Relaxed structures from a DFT study of F on O's site in amorphous In-Zn oxide (In:Zn = 2:1)

They can include metastable forms and reference structures, such as a clean host or a free molecule. Learned potentials proposed many of the starting structures, and made any amorphous part.

A periodic cell (FIn48O95Zn24, charge +1), relaxed in r2SCAN:
168
Lattice="13.0123 0 0 0 13.0123 0 0 0 13.0123" pbc="T T T"
O 3.724 1.4 0.605
O 10.77 6.485 0.688
In 2.894 12.36 0.651
In 9.236 2.785 0.915
O 2.757 7.939 0.934
In 4.234 9.393 0.851
O 7.778 11.111 0.932
Zn 5.799 4.856 0.999
O 0.9 5.601 1.073
O 7.255 6.19 1.11
Zn 7.336 0.116 1.183
Zn 9.722 11.014 1.188
Zn 1.245 9.318 1.403
O 0.239 12.12 1.395
O 0.943 2.313 1.54
In 12.177 1.011 1.554
In 7.491 8.979 1.614
O 11.212 2.912 1.684
O 4.017 5.522 1.702
O 2.767 10.569 1.835
In 12.966 4.119 2.225
O 10.46 12.655 2.161
O 8.21 1.391 2.33
O 10.856 9.797 2.269
O 5.702 12.7 2.329
O 5.639 3.236 2.437
In 11.211 7.574 2.356
In 4.569 1.351 2.576
O 8.704 3.996 2.594
In 2.234 6.741 2.612
O 0.387 7.958 2.562
O 5.483 9.187 2.554
O 2.766 0.156 2.727
O 8.945 7.881 2.821
In 8.21 5.956 2.977
In 12.081 11.455 2.988
Zn 5.96 11.086 3.235
Zn 7.31 2.732 3.355
O 11.445 5.39 3.375
Zn 10.499 3.678 3.477
Zn 9.4 0.525 3.629
In 4.322 4.419 3.565
O 7.728 10.265 3.632
O 12.592 0.58 3.727
F 6.19 5.92 3.744
In 1.52 1.506 3.816
In 2.69 11.436 3.854
O 0.807 10.541 3.978
O 0.392 3.272 4.081
O 2.501 5.309 4.062
In 9.733 9.526 4.109
O 3.621 2.401 4.211
Zn 4.581 8.751 4.247
O 2.741 7.975 4.353
O 11.267 8.064 4.459
In 0.506 8.375 4.623
O 10.137 2.201 4.653
O 4.455 10.707 4.673
O 11.195 11.044 4.852
O 8.676 5.667 5.023
O 7.034 2.608 5.232
Zn 0.962 4.616 5.242
O 8.555 12.613 5.173
Zn 11.863 1.544 5.378
O 1.779 12.952 5.394
In 11.051 6.243 5.482
Zn 7.488 10.854 5.454
O 4.867 4.696 5.686
O 0.191 6.475 5.674
In 3.371 6.413 5.849
O 5.219 7.591 5.778
In 0.103 11.503 5.8
O 5.45 0.211 5.925
In 4.887 2.359 5.966
In 8.914 3.642 5.986
In 6.693 5.963 5.96
O 9.07 9.827 6.063
O 10.851 4.405 6.386
O 0.544 9.405 6.391
Zn 4.84 11.533 6.505
In 10.019 11.787 6.543
In 7.419 0.8 6.551
O 0.155 2.34 6.708
O 2.101 4.972 6.742
O 11.781 12.956 6.765
O 6.585 10.517 7.126
In 1.473 0.759 7.381
O 8.818 2.174 7.423
O 7.578 4.703 7.372
O 10.852 7.418 7.424
O 3.198 2.008 7.521
Zn 0.951 6.507 7.536
O 7.468 7.461 7.501
O 2.725 7.538 7.596
In 5.595 8.695 7.572
Zn 12.092 8.95 7.563
In 9.204 8.651 7.713
O 1.046 11.575 7.716
O 5.912 2.042 7.783
O 4.047 10.251 7.753
In 11.983 3.572 7.867
In 2.038 9.613 7.894
Zn 2.852 3.805 7.974
O 11.013 10.471 7.982
O 8.566 12.55 7.955
Zn 7.233 3.152 8.575
O 0.016 5.187 8.709
O 0.293 8.05 8.838
In 12.183 11.99 8.823
In 4.554 1.061 9.027
Zn 9.491 1.301 8.969
In 7.799 5.999 9.085
In 7.457 11.167 9.087
O 5.248 7.46 9.173
O 0.454 0.731 9.251
O 3.138 12.555 9.289
O 3.049 4.943 9.477
O 9.809 5.578 9.464
In 11.561 6.688 9.475
O 8.688 9.463 9.508
O 10.99 2.883 9.567
O 5.864 12.531 9.617
In 3.24 7.145 9.696
O 10.745 0.15 9.92
O 6.554 4.499 9.935
O 2.622 9.302 9.976
In 4.154 10.891 9.998
O 7.988 2.065 10.099
O 5.988 9.953 10.352
Zn 1.633 12.627 10.396
O 0.211 11.126 10.475
In 1.107 4.791 10.594
In 12.224 1.616 10.679
O 4.311 2.247 10.68
Zn 10.412 4.306 10.803
O 11.447 8.3 10.816
In 0.573 8.88 10.835
Zn 7.11 0.578 10.86
In 4.641 4.34 10.87
O 7.84 6.948 10.965
In 6.055 7.92 11.112
O 8.139 11.772 11.051
O 12.097 5.349 11.205
O 1.626 6.835 11.18
O 0.663 2.893 11.28
In 9.748 9.373 11.307
Zn 7.569 3.516 11.385
O 4.495 6.493 11.541
In 9.819 12.836 11.796
O 2.799 4.211 12.122
O 1.613 0.14 12.231
In 6.423 11.088 12.232
O 9.143 4.285 12.31
Zn 5.168 1.8 12.392
O 10.621 10.991 12.396
O 4.153 11.051 12.39
O 6.2 0.186 12.538
O 11.751 0.609 12.468
O 5.955 3.621 12.524
In 12.727 11.563 12.488
O 8.706 1.264 12.685
In 2.031 2.31 12.725
In 8.851 6.449 12.749
O 0.463 9.617 12.754
In 2.895 6.122 12.89
Zn 12.418 6.073 12.897
O 6.061 9.008 12.931
O 8.87 8.577 13.001

A periodic cell (FIn48O95Zn24, charge +1), relaxed in HSE06:
168
Lattice="13.0123 0 0 0 13.0123 0 0 0 13.0123" pbc="T T T"
O 3.715 1.405 0.6
In 2.936 12.361 0.627
O 10.762 6.515 0.698
In 9.236 2.787 0.913
O 2.773 7.928 0.94
In 4.24 9.39 0.858
O 7.769 11.1 0.935
Zn 5.784 4.853 1
O 0.887 5.591 1.097
O 7.253 6.181 1.11
Zn 7.337 0.135 1.167
Zn 9.725 11.028 1.19
Zn 1.252 9.305 1.382
O 0.182 12.107 1.398
In 12.157 1 1.54
O 0.913 2.304 1.518
In 7.494 8.985 1.604
O 11.205 2.906 1.683
O 3.994 5.507 1.701
O 2.766 10.579 1.813
In 12.96 4.099 2.229
O 10.45 12.657 2.175
O 8.209 1.408 2.328
O 10.84 9.798 2.289
O 5.702 12.725 2.331
O 5.625 3.237 2.446
In 11.206 7.584 2.365
O 5.49 9.2 2.548
In 4.558 1.359 2.565
O 8.695 4.016 2.571
In 2.232 6.733 2.608
O 0.391 7.962 2.57
O 2.761 0.158 2.716
O 8.924 7.88 2.819
In 8.176 5.964 2.982
In 12.06 11.464 3.006
Zn 5.971 11.099 3.22
Zn 7.308 2.748 3.351
O 11.458 5.379 3.389
Zn 10.473 3.69 3.462
Zn 9.387 0.542 3.634
In 4.321 4.412 3.575
O 12.575 0.596 3.71
F 6.154 5.944 3.73
O 7.729 10.267 3.653
In 1.506 1.485 3.798
In 2.678 11.436 3.823
O 0.807 10.554 3.984
O 0.451 3.273 4.062
O 2.528 5.328 4.068
In 9.726 9.519 4.115
O 3.641 2.386 4.214
Zn 4.582 8.758 4.246
O 2.744 7.971 4.345
O 11.26 8.05 4.453
In 0.52 8.382 4.62
O 10.125 2.23 4.665
O 4.432 10.718 4.653
O 11.206 11.029 4.863
O 8.611 5.637 5.013
O 7.032 2.595 5.232
Zn 0.996 4.62 5.234
O 8.58 12.614 5.192
Zn 11.847 1.539 5.375
O 1.75 12.971 5.385
In 11.09 6.241 5.481
Zn 7.518 10.857 5.479
O 4.87 4.698 5.683
O 0.206 6.483 5.669
In 3.375 6.42 5.848
O 5.219 7.586 5.792
In 0.112 11.491 5.809
O 5.484 0.191 5.939
In 4.9 2.32 5.952
In 8.896 3.645 5.998
In 6.677 5.944 5.971
O 9.095 9.812 6.075
O 10.815 4.441 6.411
O 0.559 9.398 6.39
Zn 4.855 11.505 6.49
In 7.433 0.794 6.558
In 10.039 11.779 6.551
O 0.109 2.367 6.72
O 2.12 4.978 6.743
O 11.799 12.95 6.751
O 6.596 10.483 7.14
In 1.426 0.79 7.352
O 8.803 2.174 7.423
O 7.575 4.704 7.385
O 10.85 7.428 7.428
O 3.178 1.985 7.524
Zn 0.96 6.503 7.538
O 7.46 7.442 7.531
O 2.725 7.535 7.601
In 5.596 8.681 7.577
Zn 12.093 8.954 7.563
In 9.188 8.627 7.713
O 4.052 10.235 7.749
O 1.064 11.579 7.709
O 5.885 2.038 7.775
In 11.959 3.608 7.873
In 2.048 9.612 7.891
O 8.573 12.534 7.946
Zn 2.864 3.799 7.97
O 11.049 10.496 7.976
Zn 7.2 3.144 8.579
O 0.013 5.194 8.717
O 0.29 8.054 8.845
In 12.201 11.996 8.822
In 4.544 1.041 9.018
Zn 9.487 1.322 8.977
In 7.813 5.981 9.1
In 7.475 11.161 9.088
O 0.463 0.724 9.242
O 5.22 7.506 9.2
O 3.172 12.526 9.354
O 3.044 4.938 9.483
O 9.822 5.607 9.485
In 11.575 6.7 9.484
O 8.727 9.475 9.502
O 11.007 2.895 9.574
O 5.885 12.527 9.574
In 3.232 7.141 9.7
O 10.755 0.163 9.907
O 6.544 4.506 9.934
O 2.618 9.304 9.966
In 4.178 10.861 9.983
O 7.982 2.071 10.109
O 6.005 9.959 10.375
Zn 1.632 12.618 10.4
O 0.2 11.134 10.481
O 4.346 2.252 10.649
In 1.113 4.791 10.6
In 12.236 1.614 10.663
Zn 7.102 0.56 10.83
Zn 10.429 4.323 10.813
O 11.457 8.307 10.816
In 0.577 8.892 10.824
In 4.635 4.337 10.869
O 7.817 6.927 10.975
O 8.142 11.779 11.048
In 6.05 7.914 11.124
O 12.118 5.358 11.214
O 1.64 6.831 11.18
O 0.679 2.883 11.253
In 9.764 9.369 11.311
Zn 7.559 3.528 11.386
O 4.492 6.482 11.543
In 9.828 12.841 11.772
O 2.788 4.203 12.127
O 1.625 0.13 12.247
In 6.433 11.089 12.236
O 9.141 4.288 12.313
O 11.76 0.608 12.446
Zn 5.154 1.801 12.379
O 4.181 11.043 12.413
O 10.612 10.999 12.39
O 6.203 0.189 12.521
O 5.941 3.626 12.518
In 12.72 11.557 12.49
O 8.74 1.248 12.705
In 2.009 2.303 12.729
O 0.469 9.619 12.736
In 8.837 6.45 12.76
In 2.901 6.112 12.889
Zn 12.408 6.08 12.914
O 6.056 8.999 12.934
O 8.858 8.573 12.98
